Relaxed point defects in Mg2CdN2 (P-3m1)

Each is one defect in a periodic cell, named by the atoms that it adds and removes. Nearby atoms may have rearranged, and its site needn't be the most stable one. Unless it was free, the lattice is the bulk crystal's, which may come from another functional.

One Mg vacancy (Cd18Mg35N36, net moment 1.9 μB), relaxed in r2SCAN+rVV10:
89
Lattice="-10.5206 0 0 5.2603 -9.1111 0 0 0 11.7447" pbc="T T T"
Cd -5.26 -9.096 0.02
Cd -7 -6.082 0.02
Cd -3.52 -6.082 0.02
Cd -2.058 -8.935 0.125
Cd 2.058 -8.935 0.125
Cd -5.26 -3.389 0.125
N -5.26 -7.086 1.343
N 0 -4.049 1.514
N -5.26 -1.012 1.471
N -1.816 -7.09 1.633
N 1.816 -7.09 1.633
N -6.979 -4.101 1.633
N -3.541 -4.101 1.633
N -8.795 -0.957 1.633
N -1.726 -0.957 1.633
Mg 0 -8.103 1.94
Mg -7.01 -2.023 1.94
Mg -3.51 -2.023 1.94
Mg -1.74 -5.054 2.044
Mg 1.74 -5.054 2.044
Mg 0 -2.041 2.044
Mg -3.678 -8 2.265
Mg 3.678 -8 2.265
Mg -5.26 -5.26 2.265
Mg -1.694 -7.081 3.82
Mg 1.694 -7.081 3.82
Mg -7.048 -4 3.82
Mg -3.473 -4 3.82
Mg -8.742 -1.066 3.82
Mg -1.779 -1.066 3.82
Mg -5.26 -1.012 3.764
Mg 0 -4.049 3.978
N 0 -8.12 4.239
N -6.996 -2.014 4.239
N -3.525 -2.014 4.239
N -1.766 -5.069 4.287
N 1.766 -5.069 4.287
N 0 -2.01 4.287
N -3.374 -8.176 4.397
N 3.374 -8.176 4.397
N -5.26 -4.908 4.397
Cd -5.26 -8.883 5.601
Cd -6.817 -6.188 5.601
Cd -3.704 -6.188 5.601
Cd -5.26 -3.007 5.854
Cd -6.988 -0.015 5.854
Cd -3.533 -0.015 5.854
Cd 0 -6.193 5.959
Cd -8.665 -2.978 5.959
Cd -1.856 -2.978 5.959
N -5.26 -1.012 7.183
N -5.26 -7.086 7.394
N 0 -4.049 7.411
N -1.705 -7.133 7.481
N 1.705 -7.133 7.481
N -6.997 -3.985 7.481
N -3.523 -3.985 7.481
N -8.703 -1.031 7.481
N -1.818 -1.031 7.481
Mg -3.499 -8.103 7.843
Mg 3.499 -8.103 7.843
Mg -5.26 -5.053 7.843
Mg -1.809 -5.094 7.813
Mg 1.809 -5.094 7.813
Mg 0 -1.96 7.813
Mg 0 -8.233 8.022
Mg -6.897 -1.958 8.022
Mg -3.623 -1.958 8.022
Mg 0 -4.049 9.582
Mg -5.26 -7.086 9.686
Mg -1.752 -7.086 9.679
Mg 1.752 -7.086 9.679
Mg -7.015 -4.049 9.679
Mg -3.506 -4.049 9.679
Mg -8.767 -1.014 9.679
Mg -1.753 -1.014 9.679
N -3.51 -8.097 10.124
N 3.51 -8.097 10.124
N -5.26 -5.066 10.124
N -1.75 -5.06 10.145
N 1.75 -5.06 10.145
N 0 -2.029 10.145
N 0 -8.07 10.227
N -7.038 -2.039 10.227
N -3.482 -2.039 10.227
Mg -5.26 -1.012 10.416
Cd 0 -6.024 11.667
Cd -1.71 -3.062 11.667
Cd 1.71 -3.062 11.667
